Relaxed structures: Fm-3m BaSe(100) on R-3c LaAlO3(01-12)

5 cells of BaSe(100) on 4 of LaAlO3(01-12), with [031] along [01-1-1]; the film is strained by +2.4% and +2.2% in the plane and −0.6% along its normal. The learned potential PET-MAD placed the film on the substrate, for up to three pairs of terminations. DFT then relaxed up to 6 Å on each side of the interface, with the rest of the substrate held and the rest of the film rigid, and the same atoms of each slab alone.

The interface (40 Al, 30 Ba, 40 La, 120 O and 30 Se atoms), relaxed in r2SCAN+rVV10:
260
Lattice="10.6788 0 0 0 10.6992 0 0 0 51.2" pbc="T T F"
O 5.307 0.325 6.669
O 10.646 0.325 6.669
O 5.307 5.674 6.669
O 10.646 5.674 6.669
La 5.307 2.429 6.942
La 10.646 2.429 6.942
La 5.307 7.779 6.942
La 10.646 7.779 6.942
O 1.272 3.896 8.462
O 3.967 3.921 8.452
O 6.611 3.896 8.462
O 9.306 3.921 8.452
Al 5.299 5.266 8.462
Al 10.639 5.266 8.462
O 1.272 9.245 8.462
O 6.611 9.245 8.462
O 3.967 9.271 8.452
O 9.306 9.271 8.452
Al 5.299 10.616 8.462
Al 10.639 10.616 8.462
O 1.316 1.389 8.703
O 3.975 1.41 8.705
O 6.655 1.389 8.703
O 9.315 1.41 8.705
O 1.316 6.739 8.703
O 6.655 6.739 8.703
O 3.975 6.76 8.705
O 9.315 6.76 8.705
Al 2.634 2.71 8.786
Al 7.973 2.71 8.786
Al 2.634 8.059 8.786
Al 7.973 8.059 8.786
La 2.624 0.03 10.402
La 7.963 0.03 10.402
O 5.309 5.194 10.433
O 10.648 5.194 10.433
La 2.624 5.379 10.402
La 7.963 5.379 10.402
O 5.309 10.543 10.433
O 10.648 10.543 10.433
La 5.296 2.684 10.527
La 10.635 2.684 10.527
La 5.296 8.033 10.527
La 10.635 8.033 10.527
O 2.642 2.849 10.555
O 7.981 2.849 10.555
O 2.642 8.198 10.555
O 7.981 8.198 10.555
O 3.899 1.262 12.275
O 9.238 1.262 12.275
O 1.229 1.413 12.275
O 6.568 1.413 12.275
O 3.899 6.612 12.275
O 9.238 6.612 12.275
O 1.229 6.762 12.275
O 6.568 6.762 12.275
Al 5.309 0 12.381
Al 10.648 0 12.381
Al 2.639 2.675 12.381
Al 7.979 2.675 12.381
Al 5.309 5.35 12.381
Al 10.648 5.35 12.381
Al 2.639 8.024 12.381
Al 7.979 8.024 12.381
O 4.049 3.937 12.487
O 9.389 3.937 12.487
O 1.38 4.087 12.487
O 6.719 4.087 12.487
O 4.049 9.287 12.487
O 9.389 9.287 12.487
O 1.38 9.437 12.487
O 6.719 9.437 12.487
La 2.644 0 14.271
La 7.984 0 14.271
O 5.314 0.15 14.271
O 10.653 0.15 14.271
O 2.644 2.524 14.271
O 7.984 2.524 14.271
La 5.314 2.675 14.271
La 10.653 2.675 14.271
La 2.644 5.35 14.271
La 7.984 5.35 14.271
O 5.314 5.5 14.271
O 10.653 5.5 14.271
O 2.644 7.874 14.271
O 7.984 7.874 14.271
La 5.314 8.024 14.271
La 10.653 8.024 14.271
O 1.239 3.937 16.054
O 6.579 3.937 16.054
O 3.909 4.087 16.054
O 9.248 4.087 16.054
O 1.239 9.287 16.054
O 6.579 9.287 16.054
O 3.909 9.437 16.054
O 9.248 9.437 16.054
Al 5.319 0 16.16
Al 10.659 0 16.16
Al 2.649 2.675 16.16
Al 7.989 2.675 16.16
Al 5.319 5.35 16.16
Al 10.659 5.35 16.16
Al 2.649 8.024 16.16
Al 7.989 8.024 16.16
O 1.39 1.262 16.266
O 6.729 1.262 16.266
O 4.06 1.413 16.266
O 9.399 1.413 16.266
O 1.39 6.612 16.266
O 6.729 6.612 16.266
O 4.06 6.762 16.266
O 9.399 6.762 16.266
La 2.654 0 18.05
La 7.994 0 18.05
La 5.324 2.675 18.05
La 10.664 2.675 18.05
O 2.654 2.825 18.05
O 7.994 2.825 18.05
O 5.324 5.199 18.05
O 10.664 5.199 18.05
La 2.654 5.35 18.05
La 7.994 5.35 18.05
La 5.324 8.024 18.05
La 10.664 8.024 18.05
O 2.654 8.175 18.05
O 7.994 8.175 18.05
O 5.324 10.549 18.05
O 10.664 10.549 18.05
O 3.919 1.262 19.833
O 9.258 1.262 19.833
O 1.249 1.413 19.833
O 6.589 1.413 19.833
O 3.919 6.612 19.833
O 9.258 6.612 19.833
O 1.249 6.762 19.833
O 6.589 6.762 19.833
Al 2.658 2.675 19.922
Al 8.004 2.679 19.913
Al 2.654 8.022 19.923
Al 7.996 8.024 19.916
Al 10.671 0.014 19.959
O 9.41 3.96 20.049
O 6.736 4.093 20.045
Al 5.329 5.346 19.954
Al 10.674 5.363 19.956
O 4.06 9.281 20.038
Al 5.322 10.693 19.952
O 4.065 3.947 20.056
O 1.401 4.097 20.059
O 9.406 9.299 20.056
O 1.396 9.445 20.077
O 6.735 9.441 20.051
O 8.013 2.531 21.748
O 2.642 2.516 21.78
La 0.014 2.703 21.806
La 5.343 2.658 21.791
O 2.664 7.848 21.795
O 7.978 7.842 21.756
La 5.324 7.989 21.769
La 10.676 8.049 21.798
O 5.284 0.113 21.867
O 10.655 0.18 21.901
La 2.68 5.322 21.94
La 7.99 5.331 21.907
O 0.033 5.54 21.891
O 5.361 5.5 21.903
La 2.668 10.695 21.944
La 8.019 10.697 21.905
Al 8.035 2.668 23.514
O 3.999 3.929 23.55
Al 7.977 8.002 23.518
O 6.627 9.234 23.513
Al 2.688 2.665 23.565
O 9.324 4.023 23.557
Al 2.652 8.002 23.57
O 1.321 9.355 23.622
O 6.72 1.353 23.723
O 6.667 3.889 23.657
O 1.334 4.024 23.704
O 3.976 9.288 23.686
O 9.266 9.38 23.677
O 4.046 1.388 23.849
O 9.394 1.525 23.85
Al 10.63 5.503 23.84
O 9.354 6.867 23.763
Al 5.369 10.644 23.796
Al 0.02 0.174 23.881
O 1.345 1.494 23.856
O 4.001 6.738 23.924
O 1.306 6.837 23.935
Al 5.308 5.244 23.959
O 6.684 6.719 23.985
La 5.496 2.481 25.378
La 10.651 3.021 25.393
La 5.338 8.078 25.355
La 10.603 8.322 25.352
O 10.36 5.261 25.649
O 5.625 10.397 25.625
O 5.218 4.737 25.748
O 0.046 10.614 25.7
Se 7.875 2.529 27.658
Ba 9.033 5.533 27.852
Ba 6.678 10.267 28.035
Ba 0.421 0.857 28.103
Se 3.526 0.248 28.244
Se 1.427 4.189 28.221
Ba 4.613 4.161 28.198
Se 5.717 7.152 28.303
Se 9.995 8.548 28.348
Ba 2.528 7.825 28.495
Ba 3.604 0.426 31.447
Ba 7.874 2.5 31.406
Se 4.707 3.638 31.447
Ba 1.389 4.498 31.435
Se 8.919 5.628 31.408
Se 6.801 10.057 31.441
Se 0.322 1.301 31.456
Ba 5.812 6.839 31.52
Se 2.519 7.786 31.525
Ba 9.925 8.838 31.533
Se 3.585 0.334 34.747
Ba 0.381 1.403 34.747
Se 7.856 2.473 34.747
Ba 4.653 3.543 34.747
Se 1.449 4.613 34.747
Ba 8.924 5.683 34.747
Se 5.721 6.753 34.747
Ba 2.517 7.823 34.747
Se 9.992 8.893 34.747
Ba 6.788 9.963 34.747
Ba 3.585 0.334 38.033
Se 0.381 1.403 38.033
Ba 7.856 2.473 38.033
Se 4.653 3.543 38.033
Ba 1.449 4.613 38.033
Se 8.924 5.683 38.033
Ba 5.721 6.753 38.033
Se 2.517 7.823 38.033
Ba 9.992 8.893 38.033
Se 6.788 9.963 38.033
Se 3.584 0.331 41.325
Ba 0.386 1.404 41.332
Se 7.855 2.471 41.325
Ba 4.657 3.543 41.332
Se 1.448 4.611 41.325
Ba 8.929 5.683 41.332
Se 5.719 6.751 41.325
Ba 2.522 7.823 41.332
Se 9.991 8.891 41.325
Ba 6.793 9.963 41.332
Ba 3.587 0.327 44.529
Ba 7.858 2.467 44.529
Ba 1.451 4.607 44.529
Ba 5.722 6.747 44.529
Ba 9.994 8.886 44.529
Se 0.382 1.398 44.558
Se 4.654 3.538 44.558
Se 8.925 5.678 44.558
Se 2.518 7.817 44.558
Se 6.79 9.957 44.558

The strained slab of Fm-3m BaSe(100) alone (30 Ba and 30 Se atoms), relaxed in r2SCAN+rVV10:
60
Lattice="10.6788 0 0 0 10.6992 0 0 0 30.24" pbc="T T F"
Se 3.587 0.343 6.949
Se 7.86 2.484 6.95
Se 1.451 4.624 6.949
Se 5.725 6.765 6.949
Se 9.995 8.905 6.948
Ba 0.382 1.412 6.979
Ba 4.654 3.548 6.983
Ba 8.927 5.692 6.978
Ba 2.521 7.831 6.978
Ba 6.794 9.971 6.98
Ba 3.587 0.345 10.178
Se 0.383 1.416 10.187
Ba 7.862 2.486 10.179
Se 4.654 3.556 10.186
Ba 1.452 4.627 10.18
Se 8.926 5.697 10.188
Ba 5.724 6.767 10.179
Se 2.518 7.837 10.187
Ba 9.996 8.904 10.18
Se 6.79 9.976 10.188
Se 3.587 0.348 13.481
Ba 0.383 1.418 13.481
Se 7.858 2.488 13.481
Ba 4.654 3.558 13.481
Se 1.451 4.628 13.481
Ba 8.926 5.698 13.481
Se 5.722 6.767 13.481
Ba 2.519 7.837 13.481
Se 9.994 8.907 13.481
Ba 6.79 9.977 13.481
Ba 3.587 0.348 16.767
Se 0.383 1.418 16.767
Ba 7.858 2.488 16.767
Se 4.654 3.558 16.767
Ba 1.451 4.628 16.767
Se 8.926 5.698 16.767
Ba 5.722 6.767 16.767
Se 2.519 7.837 16.767
Ba 9.994 8.907 16.767
Se 6.79 9.977 16.767
Se 3.585 0.346 20.059
Ba 0.388 1.418 20.066
Se 7.857 2.486 20.059
Ba 4.659 3.558 20.066
Se 1.45 4.625 20.059
Ba 8.931 5.698 20.066
Se 5.721 6.765 20.059
Ba 2.523 7.838 20.066
Se 9.993 8.905 20.059
Ba 6.795 9.977 20.066
Ba 3.588 0.342 23.263
Se 0.384 1.413 23.292
Ba 7.86 2.482 23.263
Se 4.656 3.552 23.292
Ba 1.452 4.621 23.263
Se 8.927 5.692 23.292
Ba 5.724 6.761 23.263
Se 2.52 7.832 23.292
Ba 9.996 8.901 23.263
Se 6.791 9.972 23.292
